Relaxed structures: I4/mcm Nb5Si3(110) on Pnma YAlO3(100)

2 cells of Nb5Si3(110) on 2 of YAlO3(100), with [001] along [001]; the film is strained by +3.8% and +2.3% in the plane and −1.5% along its normal. The learned potential PET-MAD placed the film on the substrate, for up to three pairs of terminations. DFT then relaxed up to 6 Å on each side of the interface, with the rest of the substrate held and the rest of the film rigid, and the same atoms of each slab alone.

The interface (28 Al, 40 Nb, 84 O, 24 Si and 28 Y atoms), relaxed in r2SCAN+rVV10:
204
Lattice="5.168 0 0 0 14.7174 0 0 0 44.8" pbc="T T F"
O 3.519 0.122 6.542
O 3.518 3.56 6.54
O 3.519 7.481 6.542
O 3.518 10.919 6.54
Y 2.726 5.521 7.195
Y 2.726 12.88 7.195
O 0.43 1.84 7.263
O 0.43 9.199 7.263
Al 5.046 0.093 7.543
Al 5.045 3.587 7.542
O 4.953 5.519 7.467
Al 5.046 7.452 7.543
Al 5.045 10.945 7.542
O 4.953 12.878 7.467
Y 2.62 1.843 7.622
Y 2.62 9.201 7.622
O 1.501 3.975 8.5
O 1.502 7.061 8.501
O 1.501 11.334 8.5
O 1.502 14.42 8.501
O 4.131 0.306 9.1
O 4.129 3.371 9.097
O 4.131 7.665 9.1
O 4.129 10.73 9.097
Y 0.118 5.519 9.81
Y 0.118 12.878 9.81
O 2.152 1.839 9.989
O 2.152 9.198 9.989
Al 2.581 0.017 10.099
Al 2.581 3.662 10.1
Al 2.581 7.375 10.099
Al 2.581 11.021 10.1
O 3.006 5.519 10.183
O 3.006 12.877 10.183
Y 5.117 1.84 10.427
Y 5.117 9.199 10.427
O 1.078 4.005 11.223
O 1.078 7.032 11.223
O 1.078 11.364 11.223
O 1.078 14.391 11.223
O 3.65 0.322 11.682
O 3.65 3.357 11.682
O 3.65 7.681 11.682
O 3.65 10.716 11.682
Y 2.523 5.519 12.504
Y 2.523 12.878 12.504
O 0.429 1.84 12.669
O 0.429 9.198 12.669
Al 0 0 12.78
Al 0 3.679 12.78
Al 0 7.359 12.78
Al 0 11.038 12.78
O 4.739 5.519 12.891
O 4.739 12.878 12.891
Y 2.645 1.84 13.056
Y 2.645 9.198 13.056
O 1.518 4.001 13.878
O 1.518 7.037 13.878
O 1.518 11.36 13.878
O 1.518 14.395 13.878
O 4.102 0.322 14.336
O 4.102 3.357 14.336
O 4.102 7.681 14.336
O 4.102 10.716 14.336
Y 0.061 5.519 15.157
Y 0.061 12.878 15.157
O 2.155 1.84 15.323
O 2.155 9.198 15.323
Al 2.584 0 15.434
Al 2.584 3.679 15.434
Al 2.584 7.359 15.434
Al 2.584 11.038 15.434
O 3.013 5.519 15.545
O 3.013 12.878 15.545
Y 5.107 1.84 15.71
Y 5.107 9.198 15.71
O 1.066 4.001 16.532
O 1.066 7.037 16.532
O 1.066 11.36 16.532
O 1.066 14.395 16.532
O 3.65 0.322 16.99
O 3.65 3.357 16.99
O 3.65 7.681 16.99
O 3.65 10.716 16.99
Y 2.523 5.519 17.812
Y 2.523 12.878 17.812
O 0.429 1.84 17.977
O 0.429 9.198 17.977
Al 0 0 18.088
Al 0 3.679 18.088
Al 0 7.359 18.088
Al 0 11.038 18.088
O 4.739 5.519 18.199
O 4.739 12.878 18.199
Y 2.645 1.84 18.364
Y 2.645 9.198 18.364
O 1.523 4 19.195
O 1.519 7.034 19.169
O 1.519 11.363 19.169
O 1.523 14.397 19.195
O 4.114 0.329 19.671
O 4.114 3.352 19.671
O 4.082 7.679 19.66
O 4.082 10.719 19.66
Y 0.058 5.47 20.421
Y 0.058 12.928 20.421
O 2.15 1.841 20.631
O 2.143 9.199 20.642
Al 2.551 7.356 20.749
Al 2.551 11.043 20.748
Al 2.599 0.032 20.778
Al 2.599 3.649 20.777
O 3.019 5.51 20.852
O 3.019 12.889 20.852
Y 5.082 9.199 21.016
Y 5.095 1.841 21.115
O 0.956 7.021 21.735
O 0.957 11.378 21.735
O 1.093 4.016 21.889
O 1.093 14.383 21.889
O 3.697 0.347 22.373
O 3.696 3.334 22.374
O 3.554 7.628 22.412
O 3.554 10.772 22.412
Y 2.557 5.485 23.084
Y 2.559 12.915 23.084
Al 5.144 7.3 23.277
O 0.266 9.2 23.271
Al 5.146 11.1 23.277
O 0.488 1.841 23.363
Al 0.143 0.005 23.491
Al 0.142 3.677 23.491
O 4.713 5.449 23.688
O 4.715 12.951 23.688
Y 2.727 1.841 23.942
Y 2.509 9.2 23.948
O 1.515 7.151 24.184
O 1.516 11.25 24.185
O 1.796 3.921 24.581
O 1.797 14.478 24.582
Nb 3.82 4.625 25.916
Nb 3.818 13.784 25.917
Nb 1.264 6.604 26.061
Nb 1.261 11.811 26.059
Si 4.006 1.847 26.575
Nb 1.304 0.266 26.823
Nb 1.304 3.428 26.821
Si 1.302 9.207 26.778
Nb 3.876 7.702 27.089
Nb 3.876 10.713 27.09
Si 2.587 5.509 28.002
Si 5.11 5.496 28.006
Si 2.585 12.904 28.002
Si 5.11 12.917 28.007
Nb 3.84 0.364 28.865
Nb 3.841 3.331 28.864
Nb 1.262 7.693 28.947
Nb 1.261 10.721 28.946
Si 1.263 1.848 29.038
Si 3.832 9.207 29.179
Nb 1.262 4.431 30.016
Nb 1.262 13.983 30.016
Nb 3.837 6.597 30.052
Nb 3.835 11.817 30.052
Nb 2.558 1.848 31.44
Nb 5.122 1.849 31.441
Si 3.838 4.243 31.44
Si 1.258 6.811 31.44
Nb 2.538 9.208 31.441
Nb 5.143 9.207 31.44
Si 1.254 11.602 31.44
Si 3.842 14.17 31.44
Nb 1.256 4.462 32.861
Nb 3.841 6.593 32.862
Nb 3.84 11.821 32.861
Nb 1.257 13.952 32.862
Si 1.257 1.848 33.743
Si 3.841 9.207 33.743
Nb 3.843 0.301 33.949
Nb 3.839 3.398 33.948
Nb 1.259 7.66 33.949
Nb 1.255 10.756 33.948
Si 2.547 5.527 34.972
Si 5.133 5.525 34.972
Si 2.549 12.884 34.972
Si 5.131 12.886 34.972
Nb 1.259 0.36 35.838
Nb 1.256 3.334 35.84
Nb 3.843 7.718 35.838
Nb 3.84 10.693 35.84
Si 3.835 1.851 36.062
Si 1.251 9.21 36.062
Nb 3.841 4.445 37.092
Nb 1.256 6.617 37.09
Nb 1.257 11.804 37.092
Nb 3.84 13.976 37.09
Nb 2.531 1.849 38.269
Nb 5.146 1.847 38.269
Si 1.253 4.191 38.312
Si 3.838 6.869 38.311
Nb 2.562 9.206 38.269
Nb 5.115 9.207 38.269
Si 3.837 11.55 38.312
Si 1.254 14.227 38.311

The strained slab of I4/mcm Nb5Si3(110) alone (40 Nb and 24 Si atoms), relaxed in r2SCAN+rVV10:
64
Lattice="5.168 0 0 0 14.7174 0 0 0 25.6" pbc="T T F"
Nb 3.745 4.612 6.655
Nb 1.161 6.467 6.655
Nb 1.161 11.971 6.655
Nb 3.745 13.825 6.655
Si 3.746 1.86 7.176
Si 1.161 9.219 7.176
Nb 1.162 0.296 7.648
Nb 1.161 3.425 7.648
Nb 3.746 7.655 7.648
Nb 3.745 10.783 7.648
Si 2.453 5.54 8.648
Si 5.037 5.54 8.648
Si 2.453 12.898 8.648
Si 5.037 12.899 8.648
Nb 3.745 0.371 9.489
Nb 3.745 3.35 9.488
Nb 1.161 7.729 9.489
Nb 1.161 10.709 9.488
Si 1.161 1.86 9.746
Si 3.745 9.219 9.746
Nb 1.161 4.467 10.663
Nb 3.745 6.612 10.664
Nb 3.745 11.825 10.663
Nb 1.161 13.971 10.664
Nb 2.463 1.86 12.061
Nb 5.027 1.861 12.062
Si 3.743 4.255 12.061
Si 1.163 6.823 12.062
Nb 2.443 9.22 12.062
Nb 5.047 9.219 12.061
Si 1.159 11.614 12.061
Si 3.747 14.182 12.062
Nb 1.161 4.474 13.482
Nb 3.746 6.605 13.483
Nb 3.745 11.833 13.482
Nb 1.162 13.964 13.483
Si 1.162 1.86 14.364
Si 3.746 9.219 14.364
Nb 3.748 0.313 14.571
Nb 3.744 3.41 14.569
Nb 1.164 7.672 14.571
Nb 1.16 10.769 14.569
Si 2.452 5.539 15.593
Si 5.037 5.537 15.593
Si 2.453 12.896 15.593
Si 5.036 12.898 15.593
Nb 1.164 0.372 16.459
Nb 1.161 3.347 16.461
Nb 3.748 7.73 16.459
Nb 3.745 10.705 16.461
Si 3.74 1.863 16.684
Si 1.156 9.222 16.684
Nb 3.746 4.457 17.714
Nb 1.161 6.63 17.711
Nb 1.161 11.816 17.714
Nb 3.745 13.988 17.711
Nb 2.436 1.861 18.891
Nb 5.051 1.86 18.89
Si 1.157 4.203 18.933
Si 3.743 6.881 18.932
Nb 2.467 9.218 18.89
Nb 5.02 9.22 18.891
Si 3.741 11.562 18.933
Si 1.159 14.24 18.932

The interface (28 Al, 40 Nb, 84 O, 24 Si and 28 Y atoms), relaxed in r2SCAN+rVV10:
204
Lattice="5.168 0 0 0 14.7174 0 0 0 46.08" pbc="T T F"
O 3.519 0.122 7.05
O 3.518 3.56 7.048
O 3.519 7.481 7.05
O 3.518 10.919 7.048
Y 2.726 5.521 7.703
Y 2.726 12.88 7.703
O 0.43 1.84 7.77
O 0.43 9.199 7.77
O 4.953 5.519 7.975
O 4.953 12.878 7.975
Al 5.046 0.093 8.051
Y 2.62 1.843 8.13
Al 5.045 3.587 8.05
Al 5.046 7.452 8.051
Y 2.62 9.201 8.13
Al 5.045 10.945 8.05
O 1.501 3.975 9.008
O 1.502 7.061 9.009
O 1.501 11.334 9.008
O 1.502 14.42 9.009
O 4.131 0.306 9.607
O 4.129 3.371 9.605
O 4.131 7.665 9.607
O 4.129 10.73 9.605
Y 0.118 5.519 10.318
Y 0.118 12.878 10.318
O 2.152 1.839 10.497
O 2.152 9.198 10.497
Al 2.581 0.017 10.607
Al 2.581 3.662 10.608
Al 2.581 7.375 10.607
Al 2.581 11.021 10.608
O 3.006 5.519 10.691
O 3.006 12.877 10.691
Y 5.117 1.84 10.935
Y 5.117 9.199 10.935
O 1.078 4.005 11.73
O 1.078 7.032 11.731
O 1.078 11.364 11.73
O 1.078 14.391 11.731
O 3.65 0.322 12.19
O 3.65 3.357 12.19
O 3.65 7.681 12.19
O 3.65 10.716 12.19
Y 2.523 5.519 13.011
Y 2.523 12.878 13.011
O 0.429 1.84 13.177
O 0.429 9.198 13.177
Al 0 0 13.288
Al 0 3.679 13.288
Al 0 7.359 13.288
Al 0 11.038 13.288
O 4.739 5.519 13.399
O 4.739 12.878 13.399
Y 2.645 1.84 13.564
Y 2.645 9.198 13.564
O 1.518 4.001 14.386
O 1.518 7.037 14.386
O 1.518 11.36 14.386
O 1.518 14.395 14.386
O 4.102 0.322 14.844
O 4.102 3.357 14.844
O 4.102 7.681 14.844
O 4.102 10.716 14.844
Y 0.061 5.519 15.665
Y 0.061 12.878 15.665
O 2.155 1.84 15.831
O 2.155 9.198 15.831
Al 2.584 0 15.942
Al 2.584 3.679 15.942
Al 2.584 7.359 15.942
Al 2.584 11.038 15.942
O 3.013 5.519 16.053
O 3.013 12.878 16.053
Y 5.107 1.84 16.218
Y 5.107 9.198 16.218
O 1.066 4.001 17.04
O 1.066 7.037 17.04
O 1.066 11.36 17.04
O 1.066 14.395 17.04
O 3.65 0.322 17.498
O 3.65 3.357 17.498
O 3.65 7.681 17.498
O 3.65 10.716 17.498
Y 2.523 5.519 18.32
Y 2.523 12.878 18.32
O 0.429 1.84 18.485
O 0.429 9.198 18.485
Al 0 0 18.596
Al 0 3.679 18.596
Al 0 7.359 18.596
Al 0 11.038 18.596
O 4.739 5.519 18.707
O 4.739 12.878 18.707
Y 2.645 1.84 18.872
Y 2.645 9.198 18.872
O 1.524 4.013 19.683
O 1.521 7.037 19.69
O 1.523 11.35 19.689
O 1.539 14.406 19.655
O 4.104 0.319 20.165
O 4.109 3.385 20.168
O 4.11 7.672 20.191
O 4.1 10.715 20.176
Y 0.053 5.521 20.941
Y 0.05 12.879 20.993
O 2.175 1.86 21.116
O 2.166 9.182 21.14
Al 2.585 0.01 21.241
Al 2.578 3.681 21.257
Al 2.575 7.364 21.262
Al 2.576 11.039 21.27
O 3.01 5.536 21.381
O 2.988 12.88 21.391
Y 5.105 1.845 21.523
Y 5.104 9.214 21.545
O 1.037 14.491 22.195
O 1.033 4.005 22.288
O 1.057 7.051 22.326
O 1.049 11.281 22.304
O 3.637 0.348 22.896
O 3.578 3.389 22.881
O 3.602 10.686 22.884
O 3.591 7.676 22.975
Y 2.558 5.511 23.642
Y 2.587 12.946 23.724
O 4.813 12.904 23.733
O 0.332 1.881 23.788
Al 0.008 3.74 23.793
Al 0.049 7.296 23.823
O 0.348 9.182 23.824
Al 0.006 11.113 23.809
Al 0.12 14.673 23.756
O 4.739 5.537 23.962
Y 2.535 1.798 24.349
Y 2.517 9.243 24.318
O 1.582 14.56 24.77
O 1.492 3.963 24.924
O 1.469 7.119 25.02
O 1.453 11.303 25.017
Nb 0.041 4.158 26.733
Si 1.45 6.586 26.703
Nb 2.625 4.111 26.783
Nb 0.077 11.512 26.784
Nb 2.691 11.474 26.819
Si 3.962 9.167 26.914
Si 3.939 13.839 26.865
Si 1.302 1.821 27.109
Nb 3.917 1.6 28.035
Nb 3.965 6.723 28.013
Nb 1.342 14.064 28.041
Nb 1.365 8.935 28.103
Si 1.353 11.538 29.046
Si 3.95 4.193 29.057
Nb 1.355 5.656 29.283
Nb 3.947 10.069 29.347
Nb 3.914 13.033 29.334
Nb 1.362 2.791 29.407
Si 0.055 0.525 30.165
Si 2.636 0.521 30.167
Si 0.065 7.862 30.175
Si 2.657 7.853 30.166
Nb 3.935 2.636 31.217
Nb 3.939 5.739 31.198
Nb 1.364 9.995 31.199
Nb 1.343 13.112 31.199
Si 3.933 11.559 31.45
Si 1.354 4.243 31.47
Nb 1.352 1.59 32.297
Nb 1.351 6.819 32.295
Nb 3.936 8.949 32.297
Nb 3.935 14.178 32.295
Si 3.937 1.809 33.716
Nb 0.049 4.205 33.716
Nb 2.653 4.204 33.716
Si 3.933 6.599 33.715
Si 1.353 9.168 33.716
Nb 0.069 11.563 33.716
Nb 2.633 11.564 33.716
Si 1.349 13.958 33.715
Nb 1.354 1.623 35.092
Nb 1.354 6.784 35.092
Nb 3.938 8.981 35.092
Nb 3.938 14.143 35.092
Si 1.353 4.202 35.991
Si 3.937 11.561 35.991
Nb 3.939 2.706 36.269
Nb 3.938 5.705 36.267
Nb 1.355 10.065 36.269
Nb 1.355 13.064 36.267
Si 0.06 0.524 37.099
Si 2.644 0.525 37.099
Si 0.06 7.884 37.099
Si 2.644 7.883 37.099
Nb 1.35 2.618 38.112
Nb 1.35 5.788 38.109
Nb 3.934 9.977 38.112
Nb 3.934 13.147 38.109
Si 3.94 4.205 38.58
Si 1.356 11.564 38.58
Nb 3.934 1.422 39.111
Nb 3.933 6.978 39.109
Nb 1.35 8.78 39.111
Nb 1.349 14.336 39.109

The strained slab of I4/mcm Nb5Si3(110) alone (40 Nb and 24 Si atoms), relaxed in r2SCAN+rVV10:
64
Lattice="5.168 0 0 0 14.7174 0 0 0 25.6" pbc="T T F"
Si 1.307 2.014 6.674
Nb 0.005 4.331 6.695
Nb 2.608 4.331 6.694
Si 1.307 6.648 6.674
Si 3.89 9.373 6.674
Nb 0.024 11.69 6.694
Nb 2.589 11.69 6.694
Si 3.891 14.006 6.674
Nb 3.89 1.743 7.849
Nb 3.89 6.918 7.849
Nb 1.306 9.102 7.849
Nb 1.306 14.277 7.849
Si 3.889 4.331 8.938
Si 1.306 11.689 8.938
Nb 1.306 2.877 9.145
Nb 1.306 5.785 9.145
Nb 3.891 10.236 9.145
Nb 3.891 13.143 9.145
Si 0.015 0.652 9.979
Si 2.598 0.651 9.979
Si 0.014 8.01 9.979
Si 2.599 8.01 9.979
Nb 3.89 2.76 11.024
Nb 3.89 5.901 11.024
Nb 1.306 10.119 11.024
Nb 1.306 13.26 11.024
Si 1.306 4.331 11.269
Si 3.89 11.689 11.269
Nb 1.307 1.716 12.11
Nb 1.306 6.945 12.109
Nb 3.891 9.075 12.11
Nb 3.89 14.304 12.109
Si 3.892 1.935 13.53
Nb 0.004 4.332 13.53
Nb 2.609 4.331 13.529
Si 3.889 6.726 13.529
Si 1.308 9.294 13.53
Nb 0.025 11.689 13.529
Nb 2.588 11.69 13.53
Si 1.304 14.084 13.529
Nb 1.309 1.749 14.905
Nb 1.309 6.911 14.906
Nb 3.893 9.107 14.905
Nb 3.893 14.269 14.906
Si 1.308 4.328 15.804
Si 3.892 11.687 15.804
Nb 3.895 2.832 16.082
Nb 3.894 5.831 16.081
Nb 1.311 10.191 16.082
Nb 1.31 13.19 16.081
Si 0.015 0.65 16.912
Si 2.599 0.651 16.913
Si 0.015 8.01 16.913
Si 2.599 8.009 16.912
Nb 1.305 2.744 17.925
Nb 1.305 5.915 17.923
Nb 3.889 10.103 17.925
Nb 3.889 13.273 17.923
Si 3.895 4.332 18.393
Si 1.311 11.69 18.393
Nb 3.889 1.548 18.924
Nb 3.889 7.104 18.922
Nb 1.305 8.906 18.924
Nb 1.304 14.462 18.922

The interface (28 Al, 40 Nb, 84 O, 24 Si and 28 Y atoms), relaxed in r2SCAN+rVV10:
204
Lattice="5.168 0 0 0 14.7174 0 0 0 46.08" pbc="T T F"
O 3.519 0.122 7.074
O 3.518 3.56 7.072
O 3.519 7.481 7.074
O 3.518 10.919 7.072
Y 2.726 5.521 7.727
Y 2.726 12.88 7.727
O 0.43 1.84 7.795
O 0.43 9.199 7.795
O 4.953 5.519 7.999
O 4.953 12.878 7.999
Al 5.046 0.093 8.075
Al 5.045 3.587 8.075
Al 5.046 7.452 8.075
Al 5.045 10.945 8.075
Y 2.62 1.843 8.154
Y 2.62 9.201 8.154
O 1.501 3.975 9.032
O 1.502 7.061 9.033
O 1.501 11.334 9.032
O 1.502 14.42 9.033
O 4.131 0.306 9.632
O 4.129 3.371 9.629
O 4.131 7.665 9.632
O 4.129 10.73 9.629
Y 0.118 5.519 10.342
Y 0.118 12.878 10.342
O 2.152 1.839 10.521
O 2.152 9.198 10.521
Al 2.581 0.017 10.631
Al 2.581 3.662 10.632
Al 2.581 7.375 10.631
Al 2.581 11.021 10.632
O 3.006 5.519 10.715
O 3.006 12.877 10.715
Y 5.117 1.84 10.959
Y 5.117 9.199 10.959
O 1.078 4.005 11.755
O 1.078 7.032 11.755
O 1.078 11.364 11.755
O 1.078 14.391 11.755
O 3.65 0.322 12.214
O 3.65 3.357 12.214
O 3.65 7.681 12.214
O 3.65 10.716 12.214
Y 2.523 5.519 13.036
Y 2.523 12.878 13.036
O 0.429 1.84 13.201
O 0.429 9.198 13.201
Al 0 0 13.312
Al 0 3.679 13.312
Al 0 7.359 13.312
Al 0 11.038 13.312
O 4.739 5.519 13.423
O 4.739 12.878 13.423
Y 2.645 1.84 13.588
Y 2.645 9.198 13.588
O 1.518 4.001 14.41
O 1.518 7.037 14.41
O 1.518 11.36 14.41
O 1.518 14.395 14.41
O 4.102 0.322 14.868
O 4.102 3.357 14.868
O 4.102 7.681 14.868
O 4.102 10.716 14.868
Y 0.061 5.519 15.69
Y 0.061 12.878 15.69
O 2.155 1.84 15.855
O 2.155 9.198 15.855
Al 2.584 0 15.966
Al 2.584 3.679 15.966
Al 2.584 7.359 15.966
Al 2.584 11.038 15.966
O 3.013 5.519 16.077
O 3.013 12.878 16.077
Y 5.107 1.84 16.242
Y 5.107 9.198 16.242
O 1.066 4.001 17.064
O 1.066 7.037 17.064
O 1.066 11.36 17.064
O 1.066 14.395 17.064
O 3.65 0.322 17.522
O 3.65 3.357 17.522
O 3.65 7.681 17.522
O 3.65 10.716 17.522
Y 2.523 5.519 18.344
Y 2.523 12.878 18.344
O 0.429 1.84 18.509
O 0.429 9.198 18.509
Al 0 0 18.62
Al 0 3.679 18.62
Al 0 7.359 18.62
Al 0 11.038 18.62
O 4.739 5.519 18.731
O 4.739 12.878 18.731
Y 2.645 1.84 18.896
Y 2.645 9.198 18.896
O 1.528 4.003 19.702
O 1.516 7.042 19.714
O 1.523 11.373 19.723
O 1.528 14.39 19.706
O 4.103 0.313 20.192
O 4.112 3.372 20.219
O 4.088 7.668 20.17
O 4.114 10.717 20.173
Y 0.04 5.531 21.009
Y 0.071 12.907 20.982
O 2.168 1.845 21.143
O 2.159 9.213 21.147
Al 2.575 0.006 21.319
Al 2.572 3.671 21.275
Al 2.571 7.359 21.285
Al 2.603 11.064 21.255
O 2.986 5.516 21.427
O 3.029 12.893 21.44
Y 5.111 9.153 21.516
Y 5.112 1.817 21.569
O 1.055 3.977 22.306
O 1.028 7.12 22.323
O 0.99 14.454 22.29
O 1.148 11.362 22.388
O 3.662 7.731 22.818
O 3.645 10.711 22.788
O 3.592 0.318 22.917
O 3.573 3.344 22.998
Y 2.534 5.441 23.725
Al 5.129 11.09 23.681
O 0.368 1.881 23.824
Al 0.067 3.739 23.817
O 4.728 5.491 23.834
Y 2.643 12.851 23.819
Al 5.123 7.282 23.885
O 0.357 9.36 23.906
Al 5.156 14.695 23.857
O 4.88 12.798 23.975
Y 2.591 9.214 24.194
Y 2.578 1.917 24.489
O 1.581 7.184 24.773
O 1.567 14.565 24.773
O 1.376 3.936 25.053
O 2.702 11.125 25.46
Si 4.178 7.512 26.313
Si 4.149 14.698 26.334
Si 1.684 7.436 26.456
Si 1.602 14.586 26.468
Nb 0.315 2.203 27.305
Nb 0.346 5.149 27.258
Nb 2.898 9.647 27.311
Nb 2.936 12.46 27.3
Si 3.097 3.687 27.395
Si 0.251 11.05 27.506
Nb 2.911 1.13 28.329
Nb 2.97 6.256 28.325
Nb 0.313 8.47 28.353
Nb 0.265 13.632 28.367
Nb 1.648 3.699 29.712
Si 0.368 6.104 29.742
Si 0.35 1.279 29.766
Nb 4.26 3.694 29.755
Si 2.924 8.635 29.77
Nb 1.618 11.059 29.764
Nb 4.172 11.059 29.799
Si 2.891 13.477 29.769
Nb 2.925 1.096 31.182
Nb 2.924 6.299 31.177
Nb 0.333 8.455 31.185
Nb 0.33 13.657 31.194
Si 2.925 3.7 32.06
Si 0.341 11.059 32.06
Nb 0.344 2.176 32.271
Nb 0.338 5.224 32.271
Nb 2.928 9.534 32.271
Nb 2.921 12.583 32.271
Si 1.632 0.021 33.25
Si 4.216 0.019 33.251
Si 1.632 7.378 33.251
Si 4.216 7.38 33.25
Nb 2.927 2.175 34.231
Nb 2.922 5.224 34.231
Nb 0.343 9.534 34.231
Nb 0.339 12.583 34.231
Si 0.331 3.7 34.433
Si 2.915 11.058 34.433
Nb 0.339 1.091 35.341
Nb 0.337 6.309 35.338
Nb 2.922 8.449 35.341
Nb 2.921 13.668 35.338
Si 2.919 1.301 36.747
Nb 1.635 3.7 36.728
Nb 4.203 3.7 36.73
Si 2.914 6.096 36.748
Si 0.335 8.659 36.747
Nb 1.619 11.059 36.73
Nb 4.219 11.058 36.728
Si 0.331 13.455 36.748
Nb 0.341 1.174 38.059
Nb 0.343 6.226 38.058
Nb 2.925 8.533 38.059
Nb 2.927 13.585 38.058
Nb 2.924 2.383 39.079
Si 0.339 3.7 39.11
Nb 2.919 5.027 39.08
Nb 0.34 9.741 39.079
Si 2.923 11.059 39.11
Nb 0.335 12.386 39.08

The strained slab of I4/mcm Nb5Si3(110) alone (40 Nb and 24 Si atoms), relaxed in r2SCAN+rVV10:
64
Lattice="5.168 0 0 0 14.7174 0 0 0 25.92" pbc="T T F"
Si 1.603 0.071 6.563
Si 4.188 0.071 6.563
Si 1.604 7.43 6.563
Si 4.188 7.429 6.563
Nb 0.312 2.2 7.548
Nb 0.312 5.3 7.548
Nb 2.896 9.559 7.548
Nb 2.896 12.659 7.548
Si 2.896 3.75 7.616
Si 0.311 11.109 7.616
Nb 2.896 1.17 8.585
Nb 2.896 6.33 8.585
Nb 0.312 8.529 8.585
Nb 0.312 13.689 8.585
Si 0.312 1.339 9.99
Nb 1.589 3.75 9.982
Nb 4.203 3.75 9.982
Si 0.311 6.161 9.99
Si 2.896 8.698 9.99
Nb 1.619 11.109 9.982
Nb 4.173 11.109 9.982
Si 2.895 13.52 9.99
Nb 2.897 1.148 11.415
Nb 2.895 6.353 11.415
Nb 0.313 8.507 11.415
Nb 0.311 13.711 11.415
Si 2.896 3.75 12.289
Si 0.312 11.109 12.289
Nb 0.315 2.226 12.499
Nb 0.308 5.275 12.499
Nb 2.899 9.585 12.499
Nb 2.893 12.633 12.499
Si 1.603 0.072 13.479
Si 4.187 0.07 13.48
Si 1.603 7.429 13.48
Si 4.187 7.431 13.479
Nb 2.898 2.225 14.46
Nb 2.893 5.274 14.459
Nb 0.314 9.584 14.46
Nb 0.309 12.633 14.459
Si 0.302 3.75 14.662
Si 2.886 11.109 14.662
Nb 0.309 1.141 15.57
Nb 0.308 6.36 15.567
Nb 2.893 8.5 15.57
Nb 2.892 13.719 15.567
Si 2.89 1.351 16.976
Nb 1.606 3.75 16.957
Nb 4.174 3.75 16.959
Si 2.885 6.146 16.977
Si 0.306 8.71 16.976
Nb 1.59 11.109 16.959
Nb 4.19 11.109 16.957
Si 0.301 13.505 16.977
Nb 0.312 1.224 18.287
Nb 0.314 6.277 18.287
Nb 2.896 8.583 18.287
Nb 2.898 13.635 18.287
Nb 2.895 2.433 19.308
Si 0.31 3.75 19.338
Nb 2.89 5.078 19.308
Nb 0.311 9.792 19.308
Si 2.894 11.109 19.338
Nb 0.306 12.437 19.308
